Relaxed structures: R-3m RbTmS2(10-14) on P63/mmc WSe2(0001)

3 cells of RbTmS2(10-14) on 11 of WSe2(0001), with [20-2-1] along [5-4-10]; the film is strained by +1.6% and −3.8% in the plane and +0.7% along its normal. The learned potential PET-MAD placed the film on the substrate, for up to three pairs of terminations. DFT then relaxed up to 6 Å on each side of the interface, with the rest of the substrate held and the rest of the film rigid, and the same atoms of each slab alone.

The interface (21 Rb, 42 S, 88 Se, 21 Tm and 44 W atoms), relaxed in r2SCAN+rVV10:
216
Lattice="-1.6497 8.5719 0 -11.5476 -2.8573 0 0 0 60.48" pbc="T T F"
Se -9.892 -1.912 7.757
Se -11.541 0.946 7.757
Se -8.242 0.946 7.757
Se -4.943 0.946 7.757
Se -1.643 0.946 7.757
Se -9.892 3.803 7.757
Se -6.592 3.803 7.757
Se -3.293 3.803 7.757
Se -8.242 6.66 7.757
Se -4.943 6.66 7.757
Se -1.643 6.66 7.757
W -11.544 -0.959 9.421
W -8.245 -0.959 9.421
W -4.945 -0.959 9.421
W -9.894 1.898 9.421
W -6.595 1.898 9.421
W -3.296 1.898 9.421
W -11.544 4.755 9.421
W -8.245 4.755 9.421
W -4.945 4.755 9.421
W -1.646 4.755 9.421
W -3.296 7.613 9.421
Se -9.894 -1.912 11.081
Se -11.544 0.945 11.081
Se -8.245 0.945 11.081
Se -4.945 0.945 11.081
Se -1.646 0.945 11.081
Se -9.894 3.803 11.081
Se -6.595 3.802 11.081
Se -3.296 3.802 11.081
Se -8.245 6.66 11.081
Se -4.945 6.66 11.081
Se -1.646 6.66 11.081
Se -11.548 -0.952 14.397
Se -8.248 -0.952 14.397
Se -4.949 -0.952 14.397
Se -9.898 1.905 14.397
Se -6.599 1.905 14.397
Se -3.299 1.905 14.397
Se -11.548 4.762 14.397
Se -8.248 4.762 14.397
Se -4.949 4.762 14.397
Se -1.65 4.762 14.397
Se -3.299 7.619 14.397
W -9.898 -1.905 16.064
W -11.548 0.952 16.064
W -8.248 0.952 16.064
W -4.949 0.952 16.064
W -1.65 0.952 16.064
W -9.898 3.81 16.064
W -6.599 3.81 16.064
W -3.299 3.81 16.064
W -8.248 6.667 16.064
W -4.949 6.667 16.064
W -1.65 6.667 16.064
Se -11.548 -0.952 17.73
Se -8.248 -0.952 17.73
Se -4.949 -0.952 17.73
Se -9.898 1.905 17.73
Se -6.599 1.905 17.73
Se -3.299 1.905 17.73
Se -11.548 4.762 17.73
Se -8.248 4.762 17.73
Se -4.949 4.762 17.73
Se -1.65 4.762 17.73
Se -3.299 7.619 17.73
Se -9.898 -1.905 20.939
Se -11.548 0.952 20.939
Se -8.248 0.952 20.939
Se -4.949 0.952 20.939
Se -1.65 0.952 20.939
Se -9.898 3.81 20.939
Se -6.599 3.81 20.939
Se -3.299 3.81 20.939
Se -8.248 6.667 20.939
Se -4.949 6.667 20.939
Se -1.65 6.667 20.939
W -11.548 -0.952 22.605
W -8.248 -0.952 22.605
W -4.949 -0.952 22.605
W -9.898 1.905 22.605
W -6.599 1.905 22.605
W -3.299 1.905 22.605
W -11.548 4.762 22.605
W -8.248 4.762 22.605
W -4.949 4.762 22.605
W -1.65 4.762 22.605
W -3.299 7.619 22.605
Se -9.898 -1.905 24.272
Se -11.548 0.952 24.272
Se -8.248 0.952 24.272
Se -4.949 0.952 24.272
Se -1.65 0.952 24.272
Se -9.898 3.81 24.272
Se -6.599 3.81 24.272
Se -3.299 3.81 24.272
Se -8.248 6.667 24.272
Se -4.949 6.667 24.272
Se -1.65 6.667 24.272
Se -8.279 -0.946 27.546
Se -4.972 -0.942 27.535
Se -6.627 1.906 27.541
Se -3.319 1.912 27.549
Se -8.284 4.765 27.541
Se -4.972 4.77 27.544
Se -11.572 -0.94 27.563
Se -9.93 1.911 27.562
Se -11.582 4.772 27.562
Se -1.672 4.773 27.568
Se -3.32 7.637 27.557
W -9.921 -1.895 29.226
W -11.572 0.956 29.235
W -8.271 0.954 29.218
W -4.974 0.958 29.21
W -1.677 0.966 29.23
W -9.929 3.823 29.222
W -6.631 3.815 29.2
W -3.331 3.811 29.216
W -8.27 6.674 29.2
W -4.978 6.682 29.207
W -1.684 6.683 29.233
Se -8.255 -0.951 30.881
Se -11.568 -0.95 30.901
Se -4.976 -0.944 30.876
Se -9.911 1.917 30.888
Se -6.617 1.912 30.87
Se -3.337 1.907 30.89
Se -11.579 4.775 30.901
Se -8.271 4.775 30.874
Se -4.99 4.776 30.864
Se -1.69 4.77 30.888
Se -3.343 7.635 30.897
S -5.424 0.779 34.147
S -1.581 1.717 34.149
Rb -11.621 1.969 34.072
Rb -7.784 2.923 34.06
Rb -3.907 3.867 34.066
S -9.292 -0.168 34.174
Tm -10.819 -2.306 34.596
Tm -6.974 -1.341 34.594
Tm -3.118 -0.406 34.584
S -10.136 4.951 34.611
S -6.296 5.894 34.6
S -2.435 6.842 34.617
S -10.822 -2.339 37.186
S -6.97 -1.384 37.183
S -3.124 -0.436 37.178
Rb -9.315 0.691 37.324
Rb -5.465 1.645 37.308
Rb -1.617 2.596 37.309
Tm -10.142 4.899 37.329
Tm -6.293 5.85 37.324
Tm -2.445 6.802 37.33
S -11.674 2.681 37.561
S -7.826 3.633 37.559
S -3.978 4.584 37.56
S -10.175 5.013 40.05
S -6.326 5.965 40.05
S -2.476 6.918 40.05
Rb -10.872 -1.526 40.298
Rb -7.022 -0.573 40.298
Rb -3.173 0.379 40.298
Tm -11.699 2.759 40.298
Tm -7.85 3.711 40.298
Tm -4 4.664 40.298
S -9.372 1.458 40.545
S -5.523 2.41 40.545
S -1.674 3.363 40.545
S -11.768 2.816 43.022
S -7.919 3.768 43.022
S -4.07 4.721 43.022
Tm -9.443 1.514 43.269
Tm -5.594 2.467 43.269
Tm -1.745 3.419 43.269
Rb -10.265 5.802 43.27
Rb -6.416 6.754 43.27
Rb -2.567 7.706 43.27
S -10.966 -0.739 43.517
S -7.117 0.213 43.517
S -3.267 1.166 43.517
S -9.512 1.571 45.994
S -5.663 2.524 45.994
S -1.814 3.476 45.994
Tm -11.036 -0.683 46.241
Tm -7.187 0.27 46.241
Tm -3.338 1.222 46.241
Rb -11.859 3.605 46.241
Rb -8.01 4.557 46.241
Rb -4.16 5.509 46.241
S -8.71 -1.984 46.488
S -4.861 -1.031 46.488
S -1.012 -0.079 46.488
S -11.055 -0.618 49.043
S -7.206 0.335 49.043
S -3.357 1.287 49.043
Tm -8.736 -1.914 49.268
Tm -4.887 -0.962 49.268
Tm -1.037 -0.01 49.268
Rb -9.559 2.285 49.301
Rb -5.709 3.237 49.301
Rb -1.86 4.19 49.301
S -11.902 4.325 49.391
S -8.053 5.278 49.391
S -4.204 6.23 49.391
S -8.736 -1.98 52.041
S -4.887 -1.028 52.041
S -1.038 -0.075 52.041
Tm -11.903 4.263 52.04
Tm -8.054 5.215 52.04
Tm -4.204 6.168 52.04
S -9.595 3.066 52.518
S -5.746 4.018 52.518
S -1.897 4.97 52.518
Rb -11.08 0.034 52.625
Rb -7.231 0.987 52.625
Rb -3.382 1.939 52.625

The strained slab of R-3m RbTmS2(10-14) alone (21 Rb, 42 S and 21 Tm atoms), relaxed in r2SCAN+rVV10:
84
Lattice="-1.6497 8.5719 0 -11.5476 -2.8573 0 0 0 32" pbc="T T F"
Rb -11.632 1.947 6.731
Rb -7.783 2.9 6.717
Rb -3.932 3.854 6.727
S -9.273 -0.188 6.849
S -5.425 0.766 6.851
S -1.575 1.718 6.852
Tm -10.819 -2.298 7.344
Tm -6.969 -1.346 7.344
Tm -3.121 -0.393 7.344
S -10.142 4.934 7.335
S -6.293 5.887 7.334
S -2.444 6.84 7.335
S -10.82 -2.356 9.926
S -6.971 -1.404 9.927
S -3.122 -0.452 9.927
Rb -9.315 0.679 10.029
Rb -5.465 1.631 10.03
Rb -1.619 2.581 10.032
Tm -10.142 4.872 10.062
Tm -6.293 5.824 10.062
Tm -2.444 6.777 10.062
S -11.676 2.658 10.286
S -7.826 3.611 10.287
S -3.977 4.564 10.286
S -10.171 4.967 12.788
S -6.322 5.919 12.788
S -2.473 6.872 12.788
Rb -10.868 -1.572 13.036
Rb -7.019 -0.619 13.036
Rb -3.169 0.333 13.036
Tm -11.695 2.713 13.035
Tm -7.846 3.666 13.035
Tm -3.997 4.618 13.035
S -9.369 1.412 13.283
S -5.519 2.364 13.283
S -1.67 3.317 13.283
S -11.764 2.77 15.76
S -7.915 3.722 15.76
S -4.066 4.675 15.76
Tm -9.439 1.469 16.007
Tm -5.59 2.421 16.007
Tm -1.741 3.374 16.007
Rb -10.262 5.756 16.007
Rb -6.412 6.708 16.007
Rb -2.563 7.661 16.007
S -10.962 -0.785 16.255
S -7.113 0.167 16.255
S -3.264 1.12 16.255
S -9.509 1.525 18.731
S -5.659 2.478 18.731
S -1.81 3.43 18.731
Tm -11.033 -0.728 18.978
Tm -7.183 0.224 18.978
Tm -3.334 1.177 18.978
Rb -11.855 3.559 18.979
Rb -8.006 4.511 18.979
Rb -4.157 5.464 18.979
S -8.706 -2.03 19.226
S -4.857 -1.077 19.226
S -1.008 -0.125 19.226
S -11.051 -0.663 21.781
S -7.202 0.289 21.781
S -3.353 1.241 21.781
Tm -8.732 -1.96 22.006
Tm -4.883 -1.008 22.006
Tm -1.034 -0.055 22.006
Rb -9.555 2.239 22.038
Rb -5.706 3.191 22.038
Rb -1.856 4.144 22.038
S -11.899 4.28 22.128
S -8.05 5.232 22.128
S -4.2 6.184 22.128
S -8.732 -2.026 24.779
S -4.883 -1.074 24.779
S -1.034 -0.121 24.779
Tm -11.899 4.217 24.777
Tm -8.05 5.17 24.777
Tm -4.201 6.122 24.777
S -9.592 3.02 25.256
S -5.742 3.972 25.256
S -1.893 4.925 25.256
Rb -11.076 -0.012 25.363
Rb -7.227 0.941 25.363
Rb -3.378 1.893 25.363
